Relaxed structures from a DFT study of a free-standing (010) film of 6 cation layers cut from polar orthorhombic (Pca21) HfO2; polar axis c, with 2 NH3 taken up on each face per 26 Å² cell

They can include metastable forms, forms that only their symmetry keeps from distorting, and reference structures, such as a clean host or a free molecule. Many lattices were held, and may come from another functional. Learned potentials proposed many of the starting structures, and made any amorphous part.

A film (12 H, 12 Hf, 4 N and 24 O atoms), relaxed in r2SCAN+rVV10:
52
Lattice="5.0381 0 0 0 5.2247 0 0 0 31.7" pbc="T T F"
H 1.485 0.11 6.999
H 4.395 2.59 7.024
H 2.118 3.862 7.424
H 4.554 4.126 7.625
N 2.005 4.829 7.706
H 2.939 0.031 7.808
N 4.558 3.14 7.86
H 1.035 2.491 8.34
O 4.382 0.661 8.811
O 1.803 1.977 8.762
Hf 3.701 2.372 9.678
Hf 1.086 0.204 9.754
O 4.958 3.824 10.62
O 2.434 3.979 10.583
O 2.425 1.244 11.082
O 4.958 1.346 11.145
Hf 1.212 2.792 12.012
Hf 3.701 5.022 11.992
O 3.074 3.267 12.953
O 0.553 4.554 12.952
O 3.082 0.657 13.731
O 0.573 1.947 13.752
Hf 1.215 0.17 14.689
Hf 3.738 2.422 14.694
O 4.991 3.848 15.635
O 2.471 3.971 15.63
O 4.99 1.233 16.071
O 2.472 1.356 16.065
Hf 1.219 2.782 17.007
Hf 3.734 5.034 17.012
O 3.092 3.256 17.948
O 0.563 4.547 17.97
O 3.073 0.649 18.749
O 0.555 1.936 18.747
Hf 1.182 0.182 19.708
Hf 3.732 2.412 19.689
O 2.439 3.857 20.556
O 4.944 3.96 20.619
O 4.953 1.225 21.117
O 2.439 1.38 21.081
Hf 3.605 4.999 21.946
Hf 1.182 2.832 22.024
O 4.322 3.226 22.938
O 1.862 4.543 22.89
H 3.555 2.712 23.36
N 2.04 2.063 23.841
H 0.42 5.173 23.893
N 4.523 0.374 23.995
H 2.035 1.077 24.074
H 4.635 1.341 24.278
H 1.876 2.612 24.678
H 4.003 5.091 24.701

A film (12 H, 12 Hf, 4 N and 24 O atoms), relaxed in r2SCAN+rVV10:
52
Lattice="5.0381 0 0 0 5.2247 0 0 0 31.6" pbc="T T F"
H 3.313 3.109 7.031
H 0.943 4.92 6.989
H 4.95 2.927 7.225
H 2.47 4.979 7.454
N 4.104 3.3 7.636
H 4.203 4.318 7.75
N 1.58 4.543 7.685
H 1.603 2.875 8.207
O 4.343 0.712 8.73
O 1.812 2.034 8.713
Hf 1.102 0.229 9.599
Hf 3.696 2.345 9.685
O 4.982 3.84 10.489
O 2.449 4.011 10.519
O 2.436 1.268 10.999
O 4.966 1.357 11.088
Hf 1.222 2.816 11.922
Hf 3.719 5.033 11.908
O 3.095 3.271 12.863
O 0.559 4.559 12.866
O 3.095 0.664 13.642
O 0.594 1.959 13.669
Hf 1.23 0.181 14.601
Hf 3.755 2.43 14.605
O 5.007 3.857 15.548
O 2.487 3.979 15.54
O 5.006 1.241 15.984
O 2.488 1.363 15.977
Hf 1.235 2.79 16.919
Hf 3.749 5.041 16.923
O 3.107 3.264 17.86
O 0.578 4.554 17.881
O 3.087 0.656 18.661
O 0.57 1.944 18.658
Hf 1.196 0.189 19.62
Hf 3.746 2.419 19.599
O 2.452 3.864 20.466
O 4.957 3.966 20.529
O 4.967 1.232 21.028
O 2.453 1.386 20.992
Hf 1.195 2.838 21.934
Hf 3.618 5.006 21.856
O 4.336 3.232 22.849
O 1.876 4.549 22.8
H 3.568 2.718 23.271
N 2.053 2.069 23.751
H 0.433 5.179 23.804
N 4.536 0.38 23.905
H 2.049 1.083 23.984
H 4.648 1.347 24.188
H 1.889 2.617 24.589
H 4.015 5.098 24.611

A film (12 H, 12 Hf, 4 N and 24 O atoms), relaxed in r2SCAN+rVV10:
52
Lattice="5.0381 0 0 0 5.2247 0 0 0 31.7" pbc="T T F"
H 0.87 0.111 6.976
H 2.936 2.653 7.043
H 0.196 3.879 7.402
H 2.839 4.198 7.637
N 0.333 4.844 7.681
H 4.45 0.073 7.774
N 2.824 3.215 7.88
H 1.295 2.535 8.337
O 0.531 1.984 8.702
O 3.001 0.721 8.758
Hf 1.29 0.224 9.716
Hf 3.708 2.412 9.661
O 5.018 3.888 10.576
O 2.495 3.973 10.627
O 4.995 1.268 11.049
O 2.458 1.366 11.113
Hf 1.208 2.812 11.997
Hf 3.758 5.053 11.998
O 3.074 3.303 12.972
O 0.554 4.561 12.965
O 3.09 0.682 13.723
O 0.561 1.945 13.716
Hf 1.238 0.188 14.689
Hf 3.754 2.447 14.686
O 5.016 3.859 15.637
O 2.493 4.001 15.643
O 5.016 1.246 16.062
O 2.493 1.388 16.057
Hf 1.238 2.801 17.01
Hf 3.754 5.059 17.014
O 3.09 3.295 17.976
O 0.561 4.557 17.983
O 3.074 0.691 18.727
O 0.555 1.949 18.734
Hf 1.208 0.2 19.702
Hf 3.758 2.442 19.702
O 2.459 3.979 20.587
O 4.996 3.88 20.65
O 5.018 1.276 21.123
O 2.495 1.361 21.073
Hf 1.29 2.837 21.984
Hf 3.709 5.025 22.038
O 3.002 3.335 22.941
O 0.532 4.597 22.998
H 1.296 5.149 23.362
N 2.826 0.604 23.819
H 4.452 2.686 23.928
N 0.335 2.232 24.019
H 2.841 1.588 24.061
H 0.197 1.268 24.299
H 2.937 0.042 24.657
H 0.873 2.723 24.724

A film (12 H, 12 Hf, 4 N and 24 O atoms), relaxed in r2SCAN+rVV10:
52
Lattice="5.0381 0 0 0 5.2247 0 0 0 31.7" pbc="T T F"
H 1.394 4.877 7.015
H 4.067 3.091 7.073
H 2.433 2.904 7.276
H 4.916 4.96 7.504
N 3.278 3.294 7.675
N 0.764 4.51 7.723
H 3.175 4.312 7.769
H 0.733 2.856 8.229
O 3.037 0.72 8.743
O 0.526 2.002 8.72
Hf 1.264 0.217 9.623
Hf 3.7 2.342 9.724
O 2.454 3.93 10.538
O 4.977 3.886 10.572
O 4.967 1.264 11.028
O 2.434 1.326 11.117
Hf 1.183 2.808 11.961
Hf 3.726 5.028 11.962
O 3.052 3.289 12.924
O 0.536 4.554 12.936
O 3.085 0.666 13.702
O 0.547 1.94 13.684
Hf 1.221 0.181 14.655
Hf 3.737 2.435 14.651
O 4.997 3.852 15.602
O 2.475 3.989 15.603
O 4.997 1.242 16.027
O 2.475 1.38 16.025
Hf 1.222 2.794 16.974
Hf 3.737 5.051 16.976
O 3.077 3.287 17.938
O 0.548 4.554 17.944
O 3.062 0.684 18.691
O 0.542 1.944 18.698
Hf 1.195 0.194 19.664
Hf 3.744 2.434 19.664
O 2.445 3.972 20.548
O 4.982 3.874 20.611
O 2.482 1.354 21.035
O 5.004 1.27 21.086
Hf 1.277 2.831 21.944
Hf 3.696 5.018 22
O 2.99 3.327 22.902
O 0.52 4.591 22.958
H 1.284 5.141 23.323
N 2.814 0.596 23.782
H 4.442 2.679 23.89
H 2.829 1.58 24.023
N 0.325 2.225 23.98
H 0.188 1.26 24.259
H 2.927 0.035 24.62
H 0.864 2.715 24.685

A film (12 H, 12 Hf, 4 N and 24 O atoms), relaxed in r2SCAN+rVV10:
52
Lattice="5.0381 0 0 0 5.2247 0 0 0 31.6" pbc="T T F"
H 1.393 4.877 7.003
H 4.065 3.09 7.058
H 2.43 2.904 7.26
H 4.913 4.959 7.489
N 3.275 3.293 7.661
N 0.762 4.508 7.709
H 3.174 4.311 7.755
H 0.73 2.853 8.215
O 3.032 0.718 8.728
O 0.522 2 8.706
Hf 1.259 0.215 9.609
Hf 3.695 2.34 9.709
O 2.449 3.928 10.523
O 4.972 3.884 10.557
O 4.962 1.262 11.014
O 2.429 1.324 11.102
Hf 1.178 2.806 11.947
Hf 3.72 5.025 11.948
O 3.047 3.287 12.909
O 0.531 4.552 12.922
O 3.078 0.664 13.688
O 0.541 1.939 13.671
Hf 1.212 0.179 14.641
Hf 3.728 2.431 14.638
O 4.987 3.851 15.588
O 2.466 3.985 15.586
O 4.987 1.238 16.012
O 2.466 1.373 16.014
Hf 1.212 2.791 16.959
Hf 3.728 5.043 16.962
O 3.078 3.276 17.913
O 0.541 4.551 17.929
O 3.047 0.674 18.691
O 0.531 1.939 18.679
Hf 1.178 0.193 19.653
Hf 3.72 2.412 19.653
O 2.429 3.936 20.498
O 4.962 3.874 20.586
O 4.972 1.271 21.043
O 2.449 1.315 21.077
Hf 3.695 4.952 21.891
Hf 1.259 2.827 21.992
O 3.033 3.33 22.872
O 0.522 4.612 22.895
H 0.73 0.24 23.385
H 3.175 1.699 23.844
N 3.276 0.68 23.939
N 0.762 1.896 23.892
H 4.915 2.346 24.114
H 2.431 0.293 24.341
H 4.066 0.478 24.542
H 1.395 2.264 24.597
